Relaxed surfaces of Ca2Ni3 (P-3m1)

Miller indices refer to the conventional cell with roughly a = 4.0 Å, c = 7.8 Å. A slab's termination, or an adsorbate's site, needn't be the most stable one. Unless it was free, the lattice is the bulk crystal's, which may come from another functional.

A (0001) slab (4 Ca and 6 Ni atoms), relaxed in RPBE:
10
Lattice="3.9823 0 0 -1.9911 3.4488 0 0 0 27.6344" pbc="T T F"
Ca 1.991 1.15 7.428
Ni 0 2.299 9.256
Ni 0 0 9.686
Ni 1.991 1.15 10.171
Ca 0 2.299 12.049
Ca 1.991 1.15 15.585
Ni 0 2.299 17.463
Ni 0 0 17.948
Ni 1.991 1.15 18.378
Ca 0 2.299 20.206

A (0001) slab with H added as an adsorbate (12 Ca, 1 H and 18 Ni atoms), relaxed in RPBE with the first 15 atoms held:
31
Lattice="0 6.8975 0 -5.9734 3.4488 0 0 0 27.6344" pbc="T T F"
Ca -1.991 1.15 6.178
Ca -3.982 4.598 6.178
Ca 0 4.598 6.178
Ni -3.982 2.299 8.006
Ni 0 2.299 8.006
Ni -1.991 5.748 8.006
Ni 0 0 8.436
Ni -1.991 3.449 8.436
Ni -3.982 6.898 8.436
Ni -1.991 1.15 8.921
Ni -3.982 4.598 8.921
Ni 0 4.598 8.921
Ca -3.982 2.299 10.799
Ca 0 2.299 10.799
Ca -1.991 5.748 10.799
Ca -3.976 4.571 14.307
Ca -5.968 8.019 14.396
Ca -1.986 8.02 14.396
Ni 0 2.27 16.261
Ni -1.978 5.721 16.261
Ni -3.977 9.157 16.261
Ni -1.974 3.41 16.718
Ni -3.976 6.878 16.725
Ni -0.005 6.859 16.733
Ni -3.975 4.565 16.979
Ni -5.968 8.013 17.23
Ni -1.985 8.016 17.23
Ca -3.973 2.438 19.016
Ca -5.82 5.629 19.017
Ca -2.131 5.627 19.016
H -3.975 4.566 20.089

A (0001) slab with H added as an adsorbate (12 Ca, 1 H and 18 Ni atoms), relaxed in RPBE with the first 15 atoms held:
31
Lattice="0 6.8975 0 -5.9734 3.4488 0 0 0 27.6344" pbc="T T F"
Ca -1.991 1.15 6.178
Ca -3.982 4.598 6.178
Ca 0 4.598 6.178
Ni -3.982 2.299 8.006
Ni 0 2.299 8.006
Ni -1.991 5.748 8.006
Ni 0 0 8.436
Ni -1.991 3.449 8.436
Ni -3.982 6.898 8.436
Ni -1.991 1.15 8.921
Ni -3.982 4.598 8.921
Ni 0 4.598 8.921
Ca -3.982 2.299 10.799
Ca 0 2.299 10.799
Ca -1.991 5.748 10.799
Ca -3.982 4.598 14.345
Ca 0 4.599 14.345
Ca -1.991 1.149 14.409
Ni -3.969 2.291 16.235
Ni -0.013 2.293 16.235
Ni -1.992 5.762 16.235
Ni -5.967 3.445 16.602
Ni -1.991 3.457 16.613
Ni -3.989 6.893 16.613
Ni -3.983 4.598 17.144
Ni 0 4.6 17.144
Ni -1.99 1.149 17.37
Ca -4.016 2.319 18.976
Ca -1.991 5.707 18.977
Ca -5.938 5.768 18.977
H -1.99 1.149 19.052

A (0001) slab with CO added as an adsorbate (1 C, 12 Ca, 18 Ni and 1 O atoms), relaxed in RPBE with the first 15 atoms held:
32
Lattice="0 6.8975 0 -5.9734 3.4488 0 0 0 27.6344" pbc="T T F"
Ca -1.991 1.15 6.178
Ca -3.982 4.598 6.178
Ca 0 4.598 6.178
Ni -3.982 2.299 8.006
Ni 0 2.299 8.006
Ni -1.991 5.748 8.006
Ni 0 0 8.436
Ni -1.991 3.449 8.436
Ni -3.982 6.898 8.436
Ni -1.991 1.15 8.921
Ni -3.982 4.598 8.921
Ni 0 4.598 8.921
Ca -3.982 2.299 10.799
Ca 0 2.299 10.799
Ca -1.991 5.748 10.799
Ca -3.986 4.593 14.348
Ca -5.97 8.042 14.348
Ca -1.991 1.151 14.455
Ni -0.019 2.286 16.296
Ni -1.991 5.721 16.259
Ni -3.964 9.184 16.296
Ni -3.981 6.889 16.51
Ni -0.001 6.889 16.51
Ni -1.991 3.434 16.649
Ni -3.998 4.601 17.15
Ni -5.958 8.05 17.15
Ni -1.991 8.018 17.512
Ca -1.991 5.565 19.025
Ca -4.18 2.494 19.052
Ca -5.776 5.943 19.052
C -1.991 1.204 19.298
O -1.991 2.102 20.205

A (0001) slab (12 Ca and 18 Ni atoms), relaxed in RPBE with the first 15 atoms held:
30
Lattice="0 6.8975 0 -5.9734 3.4488 0 0 0 27.6344" pbc="T T F"
Ca -1.991 1.15 6.178
Ca -3.982 4.598 6.178
Ca 0 4.598 6.178
Ni -3.982 2.299 8.006
Ni 0 2.299 8.006
Ni -1.991 5.748 8.006
Ni 0 0 8.436
Ni -1.991 3.449 8.436
Ni -3.982 6.898 8.436
Ni -1.991 1.15 8.921
Ni -3.982 4.598 8.921
Ni 0 4.598 8.921
Ca -3.982 2.299 10.799
Ca 0 2.299 10.799
Ca -1.991 5.748 10.799
Ca -3.986 4.6 14.356
Ca -5.969 8.049 14.356
Ca -1.991 8.042 14.356
Ni -3.967 2.307 16.235
Ni -0.015 2.307 16.235
Ni -1.991 5.729 16.235
Ni -3.982 6.897 16.654
Ni 0 6.897 16.654
Ni -1.991 3.447 16.804
Ni -3.997 4.606 17.149
Ni -1.991 8.03 17.149
Ni -5.959 8.054 17.149
Ca -3.982 2.299 18.972
Ca -0.001 2.299 18.972
Ca -1.991 5.747 18.973
